Relaxed structures: Fm-3m ErSb(100) on Im-3m W(100)

1 cell of ErSb(100) on 2 of W(100), with [01-1] along [01-1]; the film is strained by +3.2% and +3.2% in the plane and −0.7% along its normal. The learned potential PET-MAD placed the film on the substrate, for up to three pairs of terminations. DFT then relaxed up to 6 Å on each side of the interface, with the rest of the substrate held and the rest of the film rigid, and the same atoms of each slab alone.

The interface (4 Er, 4 Sb and 16 W atoms), relaxed in r2SCAN+rVV10:
24
Lattice="3.1589 3.1589 0 -3.1589 3.1589 0 0 0 35.84" pbc="T T F"
W -1.573 1.579 6.79
W -1.573 4.738 6.79
W -3.156 3.159 8.185
W 0.002 3.159 8.185
W -1.579 1.579 9.836
W 1.58 1.579 9.836
W 0 0 11.379
W 0 3.159 11.379
W -1.58 1.58 12.984
W 1.579 1.58 12.984
W -0.001 0.001 14.541
W -0.001 3.16 14.541
W 1.578 1.581 16.139
W -1.581 1.581 16.169
W -0.002 0.002 17.652
W -0.002 3.16 17.652
Sb 1.577 1.581 19.491
Er -1.582 1.581 19.759
Er 1.572 1.584 22.748
Sb 1.572 4.743 22.793
Sb 1.57 1.586 25.763
Er 1.572 4.742 25.833
Er 1.566 1.583 28.74
Sb 1.568 4.744 28.968

The strained slab of Fm-3m ErSb(100) alone (4 Er and 4 Sb atoms), relaxed in r2SCAN+rVV10:
8
Lattice="3.1589 3.1589 0 -3.1589 3.1589 0 0 0 23.04" pbc="T T F"
Sb 1.556 1.591 6.866
Er 1.556 4.748 7.106
Er 1.557 1.588 9.967
Sb 1.557 4.747 10.06
Sb 1.555 1.587 13.024
Er 1.557 4.743 13.095
Er 1.552 1.584 16.001
Sb 1.553 4.744 16.23
